Relaxed surfaces of Co4Ga3Ge (Im-3m)

Miller indices refer to the conventional cell with roughly a = 5.7 Å. A slab's termination, or an adsorbate's site, needn't be the most stable one. Unless it was free, the lattice is the bulk crystal's, which may come from another functional.

A (110) slab (24 Co, 18 Ga and 6 Ge atoms), relaxed in RPBE with the first 24 atoms held:
48
Lattice="5.8877 0 0 0 8.222 0 0 0 24.2941" pbc="T T F"
Ga 0 4.02 5.597
Ge 2.944 4.023 5.612
Ge 0 8.134 5.612
Ga 2.944 8.131 5.597
Co 1.476 1.965 5.845
Co 4.412 1.965 5.845
Co 1.468 6.076 5.845
Co 4.42 6.076 5.845
Ga 0 1.944 7.789
Ga 2.944 1.992 7.792
Ga 0 6.103 7.792
Ga 2.944 6.055 7.789
Co 1.447 4.026 7.891
Co 4.441 4.026 7.891
Co 1.497 8.137 7.891
Co 4.391 8.137 7.891
Co 1.472 1.95 9.87
Co 4.416 1.95 9.87
Ge 0 4.006 9.87
Ga 2.944 4.006 9.87
Co 1.472 6.061 9.87
Co 4.416 6.061 9.87
Ga 0 8.117 9.87
Ge 2.944 8.117 9.87
Ga 0 1.922 11.913
Ga 2.944 1.928 11.912
Co 1.464 3.978 11.898
Co 4.423 3.978 11.898
Ga 0 6.039 11.912
Ga 2.944 6.033 11.913
Co 1.48 8.089 11.898
Co 4.408 8.089 11.898
Co 1.473 1.905 13.897
Co 4.414 1.905 13.897
Co 1.471 6.016 13.897
Co 4.417 6.016 13.897
Ga 0 3.962 13.989
Ge 2.944 3.965 13.974
Ge 0 8.076 13.974
Ga 2.944 8.073 13.989
Co 1.525 3.959 15.886
Co 4.362 3.959 15.886
Co 1.418 8.07 15.886
Co 4.469 8.07 15.886
Ga 0 1.946 16.242
Ga 2.944 1.856 16.242
Ga 0 5.967 16.242
Ga 2.944 6.057 16.242

A (110) slab with O added as an adsorbate (48 Co, 36 Ga, 12 Ge and 1 O atoms, net moment 1 μB), relaxed in RPBE with the first 48 atoms held:
97
Lattice="5.8877 8.222 0 -5.8877 8.222 0 0 0 24.2941" pbc="T T F"
Ga 0 4.02 5.597
Ga -2.944 8.131 5.597
Ge 0 8.134 5.612
Ga 2.944 8.131 5.597
Ge -2.944 12.245 5.612
Ga 0 12.242 5.597
Ge 2.944 12.245 5.612
Ge 0 16.356 5.612
Co -1.468 6.076 5.845
Co 1.468 6.076 5.845
Co -4.412 10.187 5.845
Co -1.476 10.187 5.845
Co 1.476 10.187 5.845
Co 4.412 10.187 5.845
Co -1.468 14.298 5.845
Co 1.468 14.298 5.845
Ga 0 1.944 7.789
Ga -2.944 6.055 7.789
Ga 0 6.103 7.792
Ga 2.944 6.055 7.789
Ga -2.944 10.214 7.792
Ga 0 10.166 7.789
Ga 2.944 10.214 7.792
Ga 0 14.325 7.792
Co -1.447 4.026 7.891
Co 1.447 4.026 7.891
Co -4.391 8.137 7.891
Co -1.497 8.137 7.891
Co 1.497 8.137 7.891
Co 4.391 8.137 7.891
Co -1.447 12.248 7.891
Co 1.447 12.248 7.891
Ge 0 4.006 9.87
Co -1.472 6.061 9.87
Co 1.472 6.061 9.87
Ge -2.944 8.117 9.87
Ga 0 8.117 9.87
Ge 2.944 8.117 9.87
Co -4.416 10.172 9.87
Co -1.472 10.172 9.87
Co 1.472 10.172 9.87
Co 4.416 10.172 9.87
Ga -2.944 12.228 9.87
Ge 0 12.228 9.87
Ga 2.944 12.228 9.87
Co -1.472 14.283 9.87
Co 1.472 14.283 9.87
Ga 0 16.339 9.87
Ga -0.005 1.926 11.916
Co -1.466 3.981 11.899
Co 1.453 3.976 11.906
Ga -2.944 6.039 11.908
Ga -0.011 6.036 11.92
Ga 2.944 6.024 11.914
Co -4.405 8.097 11.889
Co -1.483 8.097 11.889
Co 1.48 8.088 11.901
Co 4.408 8.088 11.901
Ga 0.005 10.148 11.916
Ga -2.944 10.158 11.918
Ga 2.944 10.15 11.919
Co -1.453 12.198 11.906
Co 1.466 12.203 11.899
Ga 0.011 14.258 11.92
Co -1.497 6.018 13.915
Co 1.457 5.998 13.898
Ge 0.004 8.077 13.94
Co -4.421 10.135 13.904
Co -1.466 10.135 13.904
Co 1.478 10.134 13.917
Co 4.41 10.134 13.917
Co -1.457 14.22 13.898
Co 1.497 14.24 13.915
Ge -0.004 16.299 13.94
Ga -0.032 3.959 14.023
Ga 2.944 8.043 13.978
Ga -2.944 8.087 13.984
Ge -2.944 12.188 13.98
Ga 0.032 12.181 14.023
Ge 2.944 12.205 13.958
Co 1.511 3.964 15.894
Co 1.396 8.007 15.873
Co 4.492 8.007 15.873
Co -4.513 8.124 15.857
Co -1.374 8.124 15.857
Co -1.511 12.186 15.894
Co -1.622 3.832 15.967
Co 1.622 12.054 15.967
Ga -0.049 5.956 16.187
Ga 2.944 6.026 16.234
Ga 2.944 9.89 16.175
Ga -2.944 10.105 16.209
Ga 0.049 14.178 16.187
Ga -0.013 1.927 16.266
Ga 0.013 10.149 16.266
Ga -2.944 6.44 16.553
O -2.944 4.638 17.121

A (110) slab with O added as an adsorbate (48 Co, 36 Ga, 12 Ge and 1 O atoms, net moment 1.9 μB), relaxed in RPBE with the first 48 atoms held:
97
Lattice="5.8877 8.222 0 -5.8877 8.222 0 0 0 24.2941" pbc="T T F"
Ga 0 1.915 5.537
Ga 0 5.937 5.536
Ga -2.944 6.026 5.537
Ga 2.944 6.026 5.537
Ga -2.944 10.048 5.536
Ga 2.944 10.048 5.536
Ga 0 10.137 5.537
Ga 0 14.159 5.536
Co -1.524 3.929 5.892
Co 1.524 3.929 5.892
Co -4.468 8.04 5.892
Co -1.42 8.04 5.892
Co 1.42 8.04 5.892
Co 4.468 8.04 5.892
Co -1.524 12.151 5.892
Co 1.524 12.151 5.892
Ga 0 3.934 7.79
Ga -2.944 8.045 7.79
Ge 0 8.048 7.803
Ga 2.944 8.045 7.79
Ge -2.944 12.159 7.803
Ga 0 12.156 7.79
Ge 2.944 12.159 7.803
Ge 0 16.27 7.803
Co -1.471 5.988 7.881
Co 1.471 5.988 7.881
Co -4.414 10.099 7.881
Co -1.473 10.099 7.881
Co 1.473 10.099 7.881
Co 4.414 10.099 7.881
Co -1.471 14.21 7.881
Co 1.471 14.21 7.881
Ga 0 1.898 9.87
Co -1.472 3.953 9.87
Co 1.472 3.953 9.87
Ga -2.944 6.009 9.87
Ga 0 6.009 9.87
Ga 2.944 6.009 9.87
Co -4.416 8.064 9.87
Co -1.472 8.064 9.87
Co 1.472 8.064 9.87
Co 4.416 8.064 9.87
Ga -2.944 10.12 9.87
Ga 0 10.12 9.87
Ga 2.944 10.12 9.87
Co -1.472 12.175 9.87
Co 1.472 12.175 9.87
Ga 0 14.231 9.87
Ge 0 3.978 11.911
Co -1.469 6.039 11.893
Co 1.469 6.039 11.893
Ge -2.948 8.09 11.912
Ga 0 8.096 11.916
Ge 2.949 8.09 11.912
Co -4.417 10.146 11.906
Co -1.482 10.148 11.907
Co 1.482 10.148 11.907
Co 4.417 10.146 11.906
Ga -2.957 12.198 11.921
Ge 0 12.19 11.907
Ga 2.958 12.198 11.921
Co -1.472 14.257 11.898
Co 1.472 14.258 11.898
Ga 0 16.311 11.92
Co -1.424 4 13.918
Co 1.425 4 13.918
Co -4.406 8.123 13.91
Co -1.509 8.118 13.889
Co 1.509 8.118 13.889
Co 4.406 8.123 13.91
Co -1.462 12.206 13.883
Co 1.462 12.206 13.883
Ga 0 1.94 13.993
Ga -2.945 6.033 13.957
Ga 2.945 6.033 13.957
Ga 0 6.09 13.974
Ga 0 10.14 13.991
Ga -2.972 10.182 14.021
Ga 2.972 10.182 14.02
Ga 0 14.264 13.97
Co -1.503 6.115 15.9
Co 1.504 6.116 15.899
Co -1.479 10.165 15.939
Co 1.479 10.165 15.939
Co -1.503 14.209 15.913
Co 1.503 14.209 15.913
Co -4.481 10.031 16.035
Co 4.48 10.032 16.034
Ge 0 8.129 16.147
Ge -2.969 12.206 16.109
Ge 2.97 12.206 16.109
Ge 0 16.134 16.072
Ga -2.941 8.089 16.226
Ga 2.941 8.09 16.226
Ga 0 12.196 16.181
Ga 0.001 4.345 16.476
O 0 2.594 17.132

A (110) slab (48 Co, 36 Ga and 12 Ge atoms), relaxed in RPBE with the first 48 atoms held:
96
Lattice="5.8877 8.222 0 -5.8877 8.222 0 0 0 24.2941" pbc="T T F"
Ga 0 4.02 5.597
Ga -2.944 8.131 5.597
Ge 0 8.134 5.612
Ga 2.944 8.131 5.597
Ge -2.944 12.245 5.612
Ga 0 12.242 5.597
Ge 2.944 12.245 5.612
Ge 0 16.356 5.612
Co -1.468 6.076 5.845
Co 1.468 6.076 5.845
Co -4.412 10.187 5.845
Co -1.476 10.187 5.845
Co 1.476 10.187 5.845
Co 4.412 10.187 5.845
Co -1.468 14.298 5.845
Co 1.468 14.298 5.845
Ga 0 1.944 7.789
Ga -2.944 6.055 7.789
Ga 0 6.103 7.792
Ga 2.944 6.055 7.789
Ga -2.944 10.214 7.792
Ga 0 10.166 7.789
Ga 2.944 10.214 7.792
Ga 0 14.325 7.792
Co -1.447 4.026 7.891
Co 1.447 4.026 7.891
Co -4.391 8.137 7.891
Co -1.497 8.137 7.891
Co 1.497 8.137 7.891
Co 4.391 8.137 7.891
Co -1.447 12.248 7.891
Co 1.447 12.248 7.891
Ge 0 4.006 9.87
Co -1.472 6.061 9.87
Co 1.472 6.061 9.87
Ge -2.944 8.117 9.87
Ga 0 8.117 9.87
Ge 2.944 8.117 9.87
Co -4.416 10.172 9.87
Co -1.472 10.172 9.87
Co 1.472 10.172 9.87
Co 4.416 10.172 9.87
Ga -2.944 12.228 9.87
Ge 0 12.228 9.87
Ga 2.944 12.228 9.87
Co -1.472 14.283 9.87
Co 1.472 14.283 9.87
Ga 0 16.339 9.87
Ga 0.001 1.913 11.914
Co -1.463 3.97 11.896
Co 1.464 3.97 11.897
Ga -2.944 6.023 11.914
Ga 0.001 6.032 11.913
Ga 2.944 6.024 11.914
Co -4.407 8.08 11.898
Co -1.48 8.08 11.898
Co 1.481 8.081 11.898
Co 4.407 8.081 11.898
Ga -2.944 10.142 11.913
Ga -0.001 10.135 11.914
Ga 2.944 10.143 11.911
Co -1.464 12.192 11.897
Co 1.463 12.192 11.896
Ga -0.001 14.254 11.913
Co -1.47 5.996 13.895
Co 1.471 5.999 13.898
Co -4.413 10.107 13.898
Co -1.474 10.107 13.898
Co 1.473 10.108 13.893
Co 4.415 10.108 13.893
Co -1.471 14.221 13.898
Co 1.47 14.218 13.895
Ga 0.001 3.944 13.991
Ga -2.944 8.054 13.991
Ge -0.002 8.058 13.978
Ga 2.944 8.056 13.993
Ge -2.944 12.17 13.976
Ga -0.001 12.166 13.991
Ge 2.944 12.168 13.976
Ge 0.002 16.28 13.978
Co -1.521 3.928 15.886
Co 1.527 3.931 15.887
Co -4.466 8.035 15.889
Co -1.422 8.035 15.889
Co 1.417 8.047 15.888
Co 4.47 8.047 15.888
Co -1.527 12.153 15.887
Co 1.521 12.15 15.886
Ga 0.004 1.915 16.244
Ga 0.001 5.939 16.248
Ga -2.944 6.021 16.235
Ga 2.944 6.031 16.244
Ga -2.944 10.045 16.248
Ga -0.004 10.137 16.244
Ga 2.944 10.054 16.245
Ga -0.001 14.161 16.248
